Relaxed structures: MgS0.5625Se0.4375/Cd0.5Mg0.5Se on InP(001)

Each layer is strained to the substrate's lattice, and an alloy is one quasirandom cell.

A superlattice of the two layers (Cd12Mg36S15Se33), relaxed in r2SCAN:
96
Lattice="8.3226 0 0 0 8.3226 0 0 0 35.4539" pbc="T T T"
Mg 0.051 0.005 0.688
Mg 4.11 8.311 0.723
Mg 4.173 4.172 0.799
Mg 8.31 4.155 0.757
S 2.067 0.004 2.097
Se 6.256 0.011 2.138
S 2.065 4.157 2.098
S 6.258 4.151 2.148
Mg 2.022 6.24 3.419
Mg 2.077 2.084 3.452
Mg 6.302 6.184 3.53
Mg 6.246 2.139 3.576
S 4.118 2.091 4.848
S 0.044 2.09 4.85
S 0.042 6.232 4.869
Se 4.122 6.233 4.883
Mg 0.069 0.007 6.188
Mg 0.078 4.154 6.206
Mg 4.092 0.077 6.267
Mg 4.084 4.085 6.283
Se 6.267 0.025 7.636
Se 6.267 4.135 7.64
S 2.054 0.025 7.65
S 2.055 4.137 7.657
Mg 2.008 2.085 9.036
Mg 2.074 6.239 8.964
Mg 6.246 6.243 9.094
Mg 6.313 2.077 9.166
S 0.04 2.09 10.519
Se 4.121 2.088 10.507
Se 0.041 6.23 10.529
Se 4.119 6.231 10.517
Mg 0.08 0.071 11.918
Mg 4.082 0.005 11.987
Mg 0.02 4.087 11.964
Mg 4.143 4.152 12.024
Se 6.265 0.026 13.337
S 6.259 4.13 13.311
S 2.056 0.029 13.382
S 2.063 4.13 13.354
Mg 2.011 6.229 14.654
Mg 6.31 6.17 14.684
Mg 2.082 2.092 14.755
Mg 6.239 2.149 14.776
S 0 2.148 16.086
S 4.16 2.097 16.113
S 0.006 6.165 16.066
Se 4.154 6.229 16.079
Mg 4.172 0.053 17.492
Mg 4.161 4.111 17.53
Mg 0.001 4.16 17.499
Cd 8.305 8.311 17.486
Se 2.132 0.006 19.025
Se 2.073 4.15 18.992
Se 6.25 4.215 19.009
Se 6.183 8.284 19.066
Cd 2.087 2.09 20.642
Cd 6.233 2.108 20.611
Cd 2.108 6.227 20.631
Mg 6.232 6.231 20.597
Se 8.266 6.242 22.146
Se 8.313 2.086 22.232
Se 4.236 6.177 22.2
Se 4.168 2.131 22.268
Mg 4.172 4.176 23.797
Cd 8.295 4.192 23.826
Cd 4.184 8.295 23.789
Cd 8.306 8.298 23.808
Se 2.138 4.23 25.343
Se 6.168 4.165 25.401
Se 2.088 8.268 25.401
Se 6.24 8.317 25.458
Cd 2.107 2.106 26.93
Mg 6.229 2.096 26.914
Mg 2.096 6.23 26.94
Mg 6.221 6.225 26.928
Se 8.316 6.173 28.399
Se 4.232 2.085 28.519
Se 8.265 2.139 28.457
Se 4.163 6.243 28.459
Mg 4.185 4.183 29.992
Mg 8.301 4.175 30.003
Mg 4.174 8.306 29.985
Cd 8.297 8.299 29.986
Se 2.084 4.17 31.447
Se 6.24 4.238 31.527
Se 2.129 8.31 31.514
Se 6.18 8.258 31.576
Cd 2.098 2.106 33.091
Cd 6.22 2.101 33.091
Cd 2.092 6.212 33.131
Mg 6.241 6.233 33.14
Se 0.002 2.101 34.695
Se 4.155 2.102 34.746
Se 4.215 6.219 34.71
Se 8.278 6.223 34.691
